Relaxed structures: Fm-3m Au(110) on P-3m1 PtS2(0001)

9 cells of Au(110) on 10 of PtS2(0001), with [3-32] along [5-4-10]; the film is strained by +4.5% and −2.6% in the plane and −1.3% along its normal. The learned potential PET-MAD placed the film on the substrate, for up to three pairs of terminations. DFT then relaxed up to 6 Å on each side of the interface, with the rest of the substrate held and the rest of the film rigid, and the same atoms of each slab alone.

The interface (Au72Pt50S100), relaxed in r2SCAN+rVV10:
222
Lattice="-1.7781 9.2391 0 -10.6684 -6.1594 0 0 0 50.4" pbc="T T F"
S -10.672 -2.06 7.693
S -7.116 -2.06 7.693
S -8.894 1.02 7.693
S -5.338 1.02 7.693
S -1.782 1.02 7.693
S -10.672 4.1 7.693
S -7.116 4.1 7.693
S -3.56 4.1 7.693
S -5.338 7.179 7.693
S -1.782 7.179 7.693
Pt -8.894 -3.087 8.929
Pt -10.672 -0.008 8.929
Pt -7.116 -0.008 8.929
Pt -3.56 -0.008 8.929
Pt -8.894 3.072 8.929
Pt -5.338 3.072 8.929
Pt -1.782 3.072 8.929
Pt -7.116 6.152 8.929
Pt -3.56 6.152 8.929
Pt -1.782 9.232 8.929
S -10.672 -4.111 10.142
S -8.894 -1.031 10.142
S -5.338 -1.031 10.142
S -10.672 2.048 10.142
S -7.116 2.048 10.142
S -3.56 2.048 10.142
S -8.894 5.128 10.142
S -5.338 5.128 10.142
S -1.782 5.128 10.142
S -3.56 8.208 10.142
S -8.89 -5.133 12.776
S -10.668 -2.053 12.776
S -7.112 -2.053 12.776
S -3.556 -2.053 12.776
S -8.89 1.027 12.776
S -5.334 1.027 12.776
S -1.778 1.027 12.776
S -7.112 4.106 12.776
S -3.556 4.106 12.776
S -1.778 7.186 12.776
Pt -8.89 -3.08 14.001
Pt -5.334 -3.08 14.001
Pt -10.668 0 14.001
Pt -7.112 0 14.001
Pt -3.556 0 14.001
Pt 0 0 14.001
Pt -8.89 3.08 14.001
Pt -5.334 3.08 14.001
Pt -1.778 3.08 14.001
Pt -3.556 6.159 14.001
S -10.668 -4.106 15.226
S -7.112 -4.106 15.226
S -8.89 -1.027 15.226
S -5.334 -1.027 15.226
S -1.778 -1.027 15.226
S -10.668 2.053 15.226
S -7.112 2.053 15.226
S -3.556 2.053 15.226
S -5.334 5.133 15.226
S -1.778 5.133 15.226
S -8.89 -5.133 17.869
S -10.668 -2.053 17.869
S -7.112 -2.053 17.869
S -3.556 -2.053 17.869
S -8.89 1.027 17.869
S -5.334 1.027 17.869
S -1.778 1.027 17.869
S -7.112 4.106 17.869
S -3.556 4.106 17.869
S -1.778 7.186 17.869
Pt -8.89 -3.08 19.094
Pt -5.334 -3.08 19.094
Pt -10.668 0 19.094
Pt -7.112 0 19.094
Pt -3.556 0 19.094
Pt 0 0 19.094
Pt -8.89 3.08 19.094
Pt -5.334 3.08 19.094
Pt -1.778 3.08 19.094
Pt -3.556 6.159 19.094
S -10.668 -4.106 20.32
S -7.112 -4.106 20.32
S -8.89 -1.027 20.32
S -5.334 -1.027 20.32
S -1.778 -1.027 20.32
S -10.668 2.053 20.32
S -7.112 2.053 20.32
S -3.556 2.053 20.32
S -5.334 5.133 20.32
S -1.778 5.133 20.32
S -8.89 -5.133 22.963
S -10.668 -2.053 22.963
S -7.112 -2.053 22.963
S -3.556 -2.053 22.963
S -8.89 1.027 22.963
S -5.334 1.027 22.963
S -1.778 1.027 22.963
S -7.112 4.106 22.963
S -3.556 4.106 22.963
S -1.778 7.186 22.963
Pt -8.89 -3.08 24.188
Pt -5.334 -3.08 24.188
Pt -10.668 0 24.188
Pt -7.112 0 24.188
Pt -3.556 0 24.188
Pt 0 0 24.188
Pt -8.89 3.08 24.188
Pt -5.334 3.08 24.188
Pt -1.778 3.08 24.188
Pt -3.556 6.159 24.188
S -10.668 -4.106 25.413
S -7.112 -4.106 25.413
S -8.89 -1.027 25.413
S -5.334 -1.027 25.413
S -1.778 -1.027 25.413
S -10.668 2.053 25.413
S -7.112 2.053 25.413
S -3.556 2.053 25.413
S -5.334 5.133 25.413
S -1.778 5.133 25.413
S -8.883 1.024 28.04
S -5.315 1.006 28.041
S -8.911 -5.119 28.067
S -7.094 -2.082 28.054
S -10.666 -2.038 28.067
S -1.786 1.041 28.085
S -7.115 4.105 28.068
S -3.542 4.134 28.091
S -5.341 7.169 28.126
S -1.81 7.21 28.101
Pt -7.102 -0.02 29.245
Pt -8.897 -3.068 29.287
Pt -10.655 0.008 29.279
Pt -3.569 0.005 29.309
Pt -0.017 0.028 29.321
Pt -8.891 3.072 29.283
Pt -5.319 3.067 29.264
Pt -1.775 3.092 29.3
Pt -7.122 6.143 29.332
Pt -3.55 6.171 29.358
S -7.162 -4.134 30.532
S -8.851 -1.03 30.536
S -7.061 1.995 30.514
S -10.656 2.071 30.507
S -3.564 2.058 30.534
S -10.688 -4.066 30.573
S -5.384 -1.051 30.571
S -1.803 -0.954 30.604
S -5.349 5.085 30.58
S -1.725 5.163 30.566
Au -7.018 -1.42 32.815
Au -6.288 1.35 32.822
Au -7.775 -4.203 32.864
Au -11.269 -0.598 32.856
Au -2.051 0.15 32.88
Au -10.416 2.199 32.873
Au -1.236 2.814 32.864
Au -5.484 4.074 32.884
Au -4.681 6.743 32.959
Au -3.774 2.097 34.037
Au -9.476 -2.355 34.115
Au -4.6 -0.573 34.097
Au -8.733 0.371 34.11
Au -2.993 4.773 34.142
Au -10.231 -5.129 34.163
Au -7.944 3.147 34.156
Au -7.154 5.929 34.176
Au -2.18 7.51 34.17
Au -7.833 -4.219 35.632
Au -7.046 -1.473 35.635
Au -11.156 -0.487 35.634
Au -2.097 0.224 35.638
Au -6.243 1.253 35.613
Au -10.37 2.258 35.627
Au -1.301 2.943 35.644
Au -5.453 3.979 35.638
Au -4.663 6.729 35.691
Au -10.29 -5.088 37.035
Au -9.5 -2.346 37.029
Au -4.569 -0.624 37.018
Au -8.701 0.397 37.028
Au -3.776 2.104 37.009
Au -7.918 3.131 37.031
Au -2.972 4.835 37.025
Au -7.139 5.869 37.033
Au -2.175 7.576 37.03
Au -7.819 -4.226 38.467
Au -7.029 -1.488 38.467
Au -11.177 -0.462 38.467
Au -2.089 0.223 38.467
Au -6.238 1.249 38.467
Au -10.387 2.276 38.467
Au -1.299 2.96 38.467
Au -5.448 3.987 38.467
Au -4.658 6.724 38.467
Au -10.288 -5.081 39.84
Au -9.498 -2.344 39.84
Au -4.558 -0.633 39.84
Au -8.707 0.394 39.84
Au -3.768 2.105 39.84
Au -7.917 3.131 39.84
Au -2.978 4.842 39.84
Au -7.127 5.869 39.84
Au -2.188 7.58 39.84
Au -7.818 -4.231 41.443
Au -7.027 -1.493 41.443
Au -11.176 -0.467 41.443
Au -2.088 0.218 41.443
Au -6.237 1.244 41.443
Au -10.386 2.271 41.443
Au -1.298 2.955 41.443
Au -5.447 3.982 41.443
Au -4.657 6.719 41.443
Au -10.286 -5.087 42.642
Au -9.496 -2.349 42.642
Au -4.557 -0.638 42.642
Au -8.706 0.388 42.642
Au -3.767 2.099 42.642
Au -7.916 3.126 42.642
Au -2.977 4.837 42.642
Au -7.125 5.863 42.642
Au -2.187 7.574 42.642

The strained slab of Fm-3m Au(110) alone (Au72), relaxed in r2SCAN+rVV10:
72
Lattice="-1.7781 9.2391 0 -10.6684 -6.1594 0 0 0 23.04" pbc="T T F"
Au -7.792 -4.21 6.655
Au -7.002 -1.472 6.655
Au -11.151 -0.445 6.654
Au -2.063 0.239 6.655
Au -6.211 1.265 6.655
Au -10.36 2.292 6.655
Au -1.274 2.977 6.655
Au -5.421 4.003 6.655
Au -4.631 6.74 6.655
Au -10.267 -5.067 7.849
Au -9.477 -2.33 7.849
Au -7.895 3.145 7.85
Au -4.537 -0.619 7.851
Au -8.686 0.408 7.852
Au -3.747 2.118 7.851
Au -2.956 4.856 7.852
Au -7.105 5.882 7.85
Au -2.166 7.594 7.851
Au -7.817 -4.223 9.445
Au -7.026 -1.486 9.445
Au -11.175 -0.459 9.444
Au -2.087 0.226 9.445
Au -6.236 1.252 9.445
Au -10.385 2.279 9.445
Au -1.296 2.963 9.445
Au -5.446 3.99 9.445
Au -4.656 6.727 9.445
Au -10.29 -5.078 10.793
Au -9.5 -2.34 10.793
Au -4.561 -0.629 10.794
Au -8.71 0.397 10.793
Au -3.771 2.108 10.793
Au -7.92 3.134 10.793
Au -2.98 4.846 10.793
Au -7.129 5.872 10.793
Au -2.19 7.583 10.793
Au -7.821 -4.221 12.263
Au -7.03 -1.483 12.263
Au -11.179 -0.457 12.263
Au -2.091 0.228 12.263
Au -6.24 1.254 12.263
Au -10.389 2.281 12.263
Au -1.301 2.965 12.263
Au -5.45 3.992 12.263
Au -4.66 6.729 12.263
Au -10.289 -5.076 13.636
Au -9.499 -2.339 13.636
Au -4.56 -0.628 13.636
Au -8.709 0.399 13.636
Au -3.77 2.11 13.636
Au -7.919 3.136 13.636
Au -2.98 4.847 13.636
Au -7.128 5.874 13.636
Au -2.189 7.585 13.636
Au -7.819 -4.226 15.238
Au -7.029 -1.489 15.238
Au -11.178 -0.462 15.238
Au -2.09 0.222 15.238
Au -6.239 1.249 15.238
Au -10.388 2.275 15.238
Au -1.3 2.96 15.238
Au -5.449 3.986 15.238
Au -4.658 6.724 15.238
Au -10.288 -5.082 16.438
Au -9.498 -2.345 16.438
Au -4.559 -0.634 16.438
Au -8.708 0.393 16.438
Au -3.769 2.104 16.438
Au -7.918 3.13 16.438
Au -2.978 4.841 16.438
Au -7.127 5.868 16.438
Au -2.188 7.579 16.438
